Relaxed structures: amorphous In71Si22Ga7 oxide

A learned potential made each cell by melting and quenching, and DFT then relaxed it at 0 K.

A cell of the glass, with its volume free (Ga3In27O61Si8), relaxed in r2SCAN+rVV10:
99
Lattice="10.7579 0 0 0 10.7579 0 0 0 10.7579" pbc="T T T"
In 6.748 1.718 0.097
In 10.461 5.452 0.199
O 0.214 0.991 0.313
O 4.828 7.987 0.267
O 3.716 4.79 0.52
O 2.512 9.443 0.54
Si 3.228 7.972 0.573
O 10.109 9.061 0.665
O 8.22 0.417 0.948
Si 2.255 4.387 1.098
O 7.427 8.566 1.238
O 6.482 5.743 1.294
In 4.005 0.238 1.379
In 9.401 2.029 1.565
O 7.315 3.093 1.642
O 1.342 5.617 1.637
O 9.338 6.698 1.551
Si 9.009 8.291 1.606
In 5.241 3.95 1.733
O 10.018 3.955 1.741
In 0.834 10.14 1.895
O 2.338 3.089 1.996
O 3.26 7.482 2.116
In 8.204 4.936 2.214
O 5.122 1.853 2.407
In 5.365 7.253 2.375
O 2.498 0.393 2.82
O 5.03 9.646 2.813
O 10.557 1.077 3.084
O 4.603 5.389 3.141
O 9.054 8.985 3.109
In 7.086 9.836 3.118
In 1.76 6.701 3.317
O 0.98 8.64 3.392
O 7.488 1.092 3.619
In 1.598 2.208 3.699
Si 6.003 1.845 3.836
O 6.854 7.56 3.858
O 6.135 3.395 4.269
O 8.465 4.65 4.277
O 10.736 6.094 4.316
In 3.651 10.51 4.483
In 9.38 1.317 4.816
O 10.67 3.257 4.822
In 10.229 8.377 4.813
O 2.767 3.484 4.902
Si 9.993 4.774 4.887
O 5.233 0.986 4.982
In 4.347 4.768 5.036
O 2.831 6.428 5.09
Si 7.015 7.915 5.44
O 2.071 0.936 5.484
O 6.862 9.552 5.456
O 3.578 8.888 5.626
O 10.003 10.313 5.712
In 7.366 3.872 6.026
O 8.57 7.693 6.043
Si 2.628 7.695 6.094
O 8.053 1.871 6.283
O 5.983 7.019 6.299
O 9.551 5.052 6.436
O 1.058 8.15 6.37
In 2.102 2.901 6.736
O 5.372 4.139 6.709
In 0.933 10.582 6.906
In 6.894 0.224 6.968
O 1.727 4.937 7.44
O 3.135 7.255 7.596
Ga 10.747 5.19 7.793
Ga 5.019 7.46 7.803
O 0.903 1.666 7.909
O 5.534 1.327 8.046
O 7.535 4.036 8.126
In 8.955 8.094 8.108
O 2.409 9.961 8.25
Ga 5.225 3.149 8.288
O 5.333 9.196 8.3
O 3.36 3.157 8.448
O 10.513 9.462 8.546
O 10.254 3.706 8.744
O 7.917 10.003 8.671
In 1.432 8.222 8.828
O 4.976 5.955 8.873
In 4.11 0.077 8.956
O 10.546 6.656 8.972
Si 8.713 3.529 9.128
In 3.056 5.214 9.107
O 7.435 7.303 9.226
O 8.503 2.003 9.629
In 1.53 2.088 9.822
In 6.659 5.489 9.936
In 9.47 10.719 9.973
O 5.782 3.431 10.08
In 6.509 8.987 10.114
O 2.389 7.053 10.242
O 8.562 4.669 10.336
O 1.434 4.148 10.407
O 3.279 1.275 10.465
O 5.558 0.02 10.678

A cell of the glass, with its volume free (Ga3In27O61Si8), relaxed in r2SCAN+rVV10:
99
Lattice="10.8338 0 0 0 10.8338 0 0 0 10.8338" pbc="T T T"
In 7.2 2.683 0.114
O 1.158 2.783 0.104
O 3.048 6.101 0.308
O 6.003 4.413 0.416
In 4.743 7.665 0.547
Ga 7.844 9.723 0.48
O 1.513 10.28 0.611
Si 9.817 6.185 0.705
O 0.193 7.329 0.816
O 6.125 9.258 0.845
O 10.477 4.746 1.071
O 3.886 0.024 1.443
O 5.822 1.558 1.359
In 4.074 4.539 1.442
O 9.3 9.519 1.532
O 3.384 2.571 1.638
Si 2.606 9.903 1.718
O 8.614 6.63 1.75
O 3.072 8.366 1.774
In 0.917 3.292 2.011
O 7.932 3.438 2.023
O 5.163 6.301 2.13
Si 4.424 1.456 2.161
In 6.994 5.382 2.183
In 1.795 6.793 2.173
O 10.031 1.854 2.484
O 2.252 4.855 2.674
Si 8.8 2.682 3.17
In 9.202 8.308 3.192
O 2.039 10.212 3.204
O 4.872 3.642 3.491
O 10.728 6.932 3.64
In 0.448 0.634 3.708
O 4.522 0.999 3.743
O 1.537 2.43 3.764
O 9.522 3.909 4.012
O 7.953 1.714 4.18
O 7.465 7.814 4.316
O 9.937 9.971 4.263
O 6.912 5.083 4.395
O 4.761 8.832 4.43
In 2.796 3.887 4.503
O 2.256 6.959 4.488
Si 5.545 4.302 4.811
In 3.341 10.406 4.925
Si 0.755 6.633 4.995
Si 6.263 8.708 5.034
In 6.057 1.238 5.193
O 0.703 4.965 5.345
O 4.335 5.241 5.347
O 6.924 10.169 5.277
Si 10.215 3.933 5.481
O 1.403 0.294 5.571
In 8.855 0.255 5.611
O 10.535 2.408 5.92
In 3.828 7.182 5.922
O 5.843 3.151 5.952
In 7.612 6.25 6.003
O 0.265 7.438 6.3
O 5.937 7.789 6.402
O 4.459 0.632 6.521
O 2.724 3.072 6.466
O 9.209 4.683 6.54
O 2.913 8.981 6.553
Ga 1.295 1.735 6.819
In 0.816 9.46 7.025
O 7.783 1.369 7.054
O 9.813 10.349 7.237
O 8.485 7.54 7.321
In 7.708 3.365 7.602
O 6.721 5.187 7.555
O 2.985 6.167 7.571
In 4.426 2.286 7.877
Ga 2.224 4.4 7.903
O 1.849 0.248 8.022
In 10.137 6.769 8.213
In 3.842 10.013 8.163
O 1.036 2.85 8.322
In 6.952 8.202 8.565
O 5.888 9.971 8.679
In 8.794 0.511 8.802
O 0.828 5.412 8.82
O 0.632 8.295 8.91
O 6.145 2.827 8.977
O 3.685 3.939 8.959
In 5.472 4.981 9.216
O 8.796 2.929 9.429
In 2.322 7.033 9.376
O 3.842 0.958 9.496
O 5.838 6.926 9.735
O 8.571 9.08 9.714
In 10.611 3.83 9.82
O 3.525 8.684 9.789
O 10.48 0.411 9.941
In 1.655 1.097 9.935
O 9.277 6.007 10.015
O 7.549 0.616 10.534
In 5.407 0.097 10.566
In 10.634 9.291 10.634

A cell of the glass, with its volume free (Ga3In27O63Si9), relaxed in r2SCAN+rVV10:
102
Lattice="11.0464 0 0 0 11.0464 0 0 0 11.0464" pbc="T T T"
O 0.412 5.541 0.23
In 9.514 4.532 0.28
O 5.132 5.783 0.47
O 10.793 0.877 0.58
O 7.982 1.452 0.572
In 0.271 9.914 0.632
O 8.737 9.779 0.749
O 4.652 8.478 0.792
Si 3.021 8.243 0.854
O 2.35 9.696 1.109
O 8.687 6.286 1.284
In 2.124 4.99 1.375
In 4.848 10.469 1.467
O 3.867 1.271 1.75
O 1.626 2.867 1.73
O 6.303 3.948 1.701
Ga 11.014 2.058 1.901
O 2.404 7.151 1.9
Si 5.321 5.246 2.041
O 9.684 3.354 2.057
In 7.355 2.204 2.361
O 6.384 0.287 2.515
O 3.877 4.763 2.685
O 11.014 9.356 2.667
O 5.976 6.39 2.998
O 1.024 5.376 3.183
In 8.099 6.777 3.155
O 9.135 0.15 3.317
O 0.562 0.877 3.32
In 2.609 1.665 3.312
O 4.652 9.299 3.331
In 0.913 7.55 3.497
Si 10.593 10.645 3.601
In 10.217 4.646 3.71
O 8.206 4.941 4.091
O 10.008 7.083 4.218
O 7.491 8.51 4.185
In 7.306 10.907 4.257
O 7.228 2.047 4.425
O 2.182 8.856 4.54
Si 3.626 9.645 4.504
In 2.758 4.969 4.594
O 3.137 0.139 4.715
O 2.024 3.078 4.718
In 5.627 7.637 4.723
O 10.069 3.168 5.113
O 10.73 10.089 5.158
O 4.24 6.132 5.499
In 7.795 3.644 5.647
O 1.447 6.424 5.573
In 9.148 8.647 5.56
O 4.362 8.96 5.821
Ga 0.572 2.832 5.959
O 7.944 10.299 6.129
In 1.519 10.326 6.171
O 5.647 4.167 6.322
O 6.508 6.745 6.51
O 1.2 1.294 6.739
In 2.966 7.461 6.675
In 10.917 6.005 6.935
Si 5.376 5.635 7.059
O 0.912 4.166 7.179
O 9.041 4.807 7.249
O 9.531 7.55 7.207
O 3.487 2.653 7.282
O 7.495 2.569 7.47
O 1.629 8.746 7.485
In 8.089 0.549 7.683
O 3.056 11.032 7.693
Si 2.511 1.491 7.754
O 9.864 1.778 7.805
In 5.446 2.589 7.824
O 4.154 6.367 8.003
O 5.972 0.463 8.242
In 7.956 6.455 8.154
Ga 9.063 3.367 8.488
O 6.191 5.213 8.549
O 0.923 6.285 8.81
O 4.759 9.175 8.917
O 1.906 1.942 9.238
In 1.451 4.164 9.185
In 2.571 9.605 9.226
Si 5.328 10.618 9.435
In 10.816 1.162 9.549
O 8.793 0.023 9.56
O 9.522 6.25 9.738
O 7.068 7.594 9.684
O 0.747 10.398 9.676
O 10.593 3.383 9.791
O 5.107 2.618 9.89
In 4.981 7.315 9.899
O 8.073 3.874 10.028
Si 0.039 6.658 10.124
O 4.013 0.101 10.297
O 2.767 7.734 10.345
In 6.137 4.231 10.493
O 2.88 4.17 10.653
O 6.444 10.487 10.673
O 10.818 8.074 10.838
In 3.357 2.101 10.951
In 8.601 7.895 10.996
Si 8.006 11.02 11.002

A cell of the glass, with its volume free (Ga3In27O61Si8), relaxed in r2SCAN+rVV10:
99
Lattice="10.8479 0 0 0 10.8479 0 0 0 10.8479" pbc="T T T"
In 9.877 1.124 0.11
O 3.382 3.003 0.052
In 1.236 9.194 0.231
In 2.507 5.842 0.284
In 8.693 6.502 0.448
O 8.404 10.342 0.427
O 5.167 0.513 0.61
O 8.066 2.161 0.625
O 10.174 8.223 0.601
O 0.04 2.906 0.651
Si 5.055 6.82 1.137
O 6.564 6.247 1.304
In 6.465 9.742 1.251
In 2.06 2.866 1.701
In 5.55 4.024 1.67
O 1.384 4.927 1.728
O 4.915 8.296 1.734
O 0.367 10.814 1.736
O 4.051 5.777 1.902
In 9.546 9.433 2.202
O 2.805 0.956 2.29
Si 7.957 2.091 2.257
O 9.128 6.083 2.393
O 2.215 9.184 2.439
In 10.338 4.407 2.516
O 6.365 2.212 2.566
O 7.679 8.672 2.687
Si 1.712 10.693 2.696
O 8.682 0.728 2.79
O 3.853 3.317 2.843
O 8.618 3.316 3.106
O 5.714 10.439 3.193
In 7.313 6.656 3.421
In 4.583 1.346 3.508
O 0.735 2.73 3.469
O 6.122 4.794 3.581
In 4.13 8.645 3.656
In 3.887 5.094 4.049
O 2.835 6.983 4.179
O 1.284 0.206 4.276
O 9.714 9.783 4.295
In 7.416 10.284 4.362
O 5.719 7.612 4.533
In 10.11 1.043 4.628
O 10.718 4.737 4.667
O 3.657 10.371 4.767
In 7.017 3.426 4.954
Si 0.873 3.475 4.96
O 8.077 1.42 5.244
O 5.157 2.385 5.279
O 2.349 4.042 5.346
O 7.724 6.135 5.426
Ga 1.573 7.367 5.423
Si 2.254 10.502 5.545
O 10.571 7.284 5.599
O 4.761 5.355 5.926
O 0.226 2.416 6.002
O 7.96 9.062 6.035
O 1.52 9.155 6.013
Ga 9.917 9.011 6.127
In 9.506 5.464 6.199
Ga 6.067 6.682 6.188
O 6.034 10.781 6.307
O 10.089 0.033 6.692
O 8.209 3.778 6.726
O 2.466 0.67 6.791
O 2.254 6.715 7.045
In 4.719 1.444 7.073
In 3.186 4.903 7.138
Si 6.829 9.622 7.091
In 8.374 1.452 7.328
O 5.837 8.342 7.31
O 10.726 5.133 7.869
In 0.662 0.829 7.995
O 6.262 5.894 7.986
O 10.046 8.324 7.97
O 3.84 3.174 8.111
O 6.689 2.287 8.282
O 7.64 10.323 8.327
In 0.692 6.98 8.355
In 7.273 4.304 8.728
O 9.685 1.954 8.889
O 4.612 0.743 9.011
O 1.471 2.376 9.091
In 5.857 7.5 9.205
O 2.264 4.773 9.315
Si 2.831 3.2 9.407
In 10.616 3.776 9.466
In 9.073 9.262 9.556
O 0.044 10.501 9.747
O 8.894 4.871 10.008
O 7.722 7.748 10.036
O 1.594 7.383 10.147
O 5.415 9.298 10.14
In 6.209 1.839 10.247
Si 4.356 10.538 10.215
O 2.824 10.232 10.398
O 6.036 3.869 10.53
O 4.458 6.638 10.48

A cell of the glass, with its volume free (Ga2In28O63Si9), relaxed in r2SCAN+rVV10:
102
Lattice="10.9461 0 0 0 10.9461 0 0 0 10.9461" pbc="T T T"
O 2.758 7.615 0.055
O 4.878 1.378 0.239
O 10.759 4.173 0.166
In 9.103 2.806 0.302
O 5.515 3.995 0.496
O 8.215 4.802 0.647
In 8.127 9.157 0.637
O 6.037 9.22 0.677
Si 1.471 7.272 0.915
In 0.334 10.518 0.858
Si 5.799 2.48 1.009
O 7.33 2.002 1.091
O 2.561 2.688 1.188
In 6.567 5.901 1.315
O 9.322 10.474 1.607
O 8.083 7.427 1.789
O 0.907 8.588 1.803
O 1.61 5.934 1.851
In 3.325 1.017 2.119
O 3.986 10.07 2.067
In 3.252 4.396 2.202
In 10.938 4.51 2.221
Si 5.543 9.727 2.168
O 9.896 2.492 2.305
O 4.701 5.89 2.313
O 4.991 2.39 2.415
O 1.324 0.301 2.613
O 6.548 10.811 2.821
In 8.364 0.994 2.856
O 5.63 8.432 3.217
O 1.497 3.618 3.386
O 7.194 5.617 3.743
O 10.015 5.595 3.69
In 8.633 7.26 3.799
In 0.782 9.484 3.769
In 0.384 1.79 3.875
O 7.447 2.43 4.077
O 4.14 3.956 4.247
O 10.08 0.002 4.305
O 3.687 0.957 4.287
In 5.459 2.171 4.401
In 5.18 5.774 4.367
In 8.479 4.18 4.661
O 10.407 8.203 4.703
Si 5.987 8.739 4.76
O 10.003 2.882 4.972
O 7.593 8.805 4.98
O 2.454 6.295 5.089
O 2.479 9.497 5.1
In 2.315 4.029 5.268
O 5.126 10.03 5.355
Si 3.546 10.701 5.36
In 0.235 6.419 5.459
O 5.294 7.506 5.603
O 1.516 1.982 5.805
O 9.053 5.979 6.058
In 9.148 10.251 6.054
O 5.75 2.414 6.435
O 0.707 4.652 6.441
O 5.69 5.056 6.351
In 3.164 7.558 6.6
O 7.429 0.203 6.822
O 3.518 0.304 6.886
In 10.541 2.648 6.907
O 3.452 3.493 7.021
Si 5.072 3.749 7.1
O 8.553 3.681 7.088
O 10.236 0.612 7.409
Ga 2.516 1.854 7.453
Si 8.833 5.267 7.515
O 1.235 7.231 7.466
In 5.655 10.19 7.495
O 9.55 8.774 7.621
In 5.864 6.72 7.874
In 7.247 2.016 7.959
O 3.772 5.968 8.035
O 4.402 8.54 7.999
O 6.925 8.579 8.13
In 1.584 5.163 8.274
O 1.058 2.87 8.351
O 7.66 5.863 8.424
O 10.171 5.44 8.493
O 5.625 3.681 8.622
Si 8.377 8.855 8.749
O 5.654 0.772 8.846
In 0.283 8.231 8.938
Ga 9.927 0.504 9.241
O 3.144 1.774 9.253
O 8.779 2.072 9.319
O 8.399 10.269 9.592
Si 4.323 0.79 9.782
O 0.265 10.03 9.79
In 4.427 4.904 9.872
O 8.805 7.856 9.979
O 3.672 10.311 10.045
O 2.415 4.67 10.095
O 5.571 6.644 10.278
In 4.441 8.45 10.289
In 1.437 2.808 10.413
In 9.466 5.874 10.423
O 10.843 1.37 10.746
O 0.292 7.032 10.703
